Relaxed structures: GaSe on HfS3

In the stack, the two sheets are strained by up to about 3% to share a cell.

The stack (Ga24Hf16S48Se24), relaxed in r2SCAN+rVV10:
112
Lattice="7.3424 0 0 3.6712 19.9682 0 0 0 28.0963" pbc="T T F"
S 0.917 0.781 7.017
S 4.588 0.781 7.017
S 0.916 2.851 7.009
S 4.588 2.851 7.009
S 4.588 5.773 7.016
S 8.259 5.773 7.016
S 4.588 7.843 7.009
S 8.259 7.843 7.009
S 4.588 10.765 7.017
S 8.259 10.765 7.017
S 4.588 12.835 7.009
S 8.259 12.835 7.009
S 4.588 15.757 7.017
S 8.259 15.757 7.017
S 4.588 17.827 7.008
S 8.259 17.827 7.008
Hf 2.753 1.819 8.543
Hf 6.424 1.819 8.543
Hf 2.753 6.81 8.543
Hf 6.424 6.81 8.543
Hf 2.753 11.803 8.544
Hf 6.424 11.803 8.544
Hf 6.424 16.795 8.543
Hf 10.095 16.795 8.543
S 2.754 4.314 9.485
S 6.426 4.314 9.485
S 2.754 9.306 9.489
S 6.425 9.306 9.489
S 2.754 14.299 9.486
S 6.426 14.299 9.486
S 6.426 19.291 9.487
S 10.097 19.291 9.487
S 0.916 1.818 10.384
S 4.587 1.818 10.384
S 4.588 6.811 10.383
S 8.259 6.811 10.383
S 4.588 11.802 10.384
S 8.259 11.802 10.384
S 4.588 16.795 10.383
S 8.259 16.795 10.383
Hf 0.919 4.312 11.325
Hf 4.59 4.312 11.325
Hf 4.587 9.306 11.331
Hf 8.259 9.306 11.331
Hf 4.589 14.3 11.326
Hf 8.26 14.3 11.326
Hf 4.592 19.291 11.328
Hf 8.263 19.291 11.328
S 2.763 5.355 12.837
S 6.434 5.355 12.837
S 2.755 0.359 12.862
S 6.426 0.359 12.862
S 2.746 3.285 12.87
S 6.417 3.285 12.87
S 2.749 8.274 12.868
S 6.42 8.274 12.868
S 2.754 10.344 12.864
S 6.425 10.344 12.864
S 2.763 13.269 12.857
S 6.434 13.269 12.857
S 6.417 15.339 12.852
S 10.088 15.339 12.852
S 6.431 18.257 12.857
S 10.102 18.257 12.857
Se 3.982 2.374 16.332
Se 7.654 2.374 16.332
Se 2.143 5.702 16.343
Se 5.814 5.702 16.343
Se 3.986 9.032 16.333
Se 7.658 9.032 16.333
Se 5.809 12.357 16.341
Se 9.48 12.357 16.341
Se 3.989 15.687 16.333
Se 7.66 15.687 16.333
Se 5.812 19.016 16.343
Se 9.483 19.016 16.343
Ga 0.309 0.188 17.501
Ga 3.98 0.188 17.501
Ga 2.141 3.51 17.499
Ga 5.812 3.51 17.499
Ga 3.987 6.844 17.499
Ga 7.658 6.844 17.499
Ga 2.146 10.169 17.499
Ga 5.817 10.169 17.499
Ga 3.975 13.497 17.5
Ga 7.646 13.497 17.5
Ga 5.825 16.825 17.497
Ga 9.496 16.825 17.497
Ga 0.309 0.183 19.937
Ga 3.981 0.183 19.937
Ga 2.142 3.512 19.935
Ga 5.813 3.512 19.935
Ga 3.985 6.841 19.934
Ga 7.656 6.841 19.934
Ga 2.146 10.166 19.936
Ga 5.817 10.166 19.936
Ga 3.977 13.497 19.935
Ga 7.648 13.497 19.935
Ga 5.822 16.824 19.933
Ga 9.494 16.824 19.933
Se 3.98 2.373 21.095
Se 7.651 2.373 21.095
Se 2.147 5.703 21.094
Se 5.818 5.703 21.094
Se 3.981 9.029 21.096
Se 7.653 9.029 21.096
Se 5.814 12.357 21.094
Se 9.486 12.357 21.094
Se 3.984 15.687 21.095
Se 7.655 15.687 21.095
Se 5.816 19.013 21.095
Se 9.487 19.013 21.095
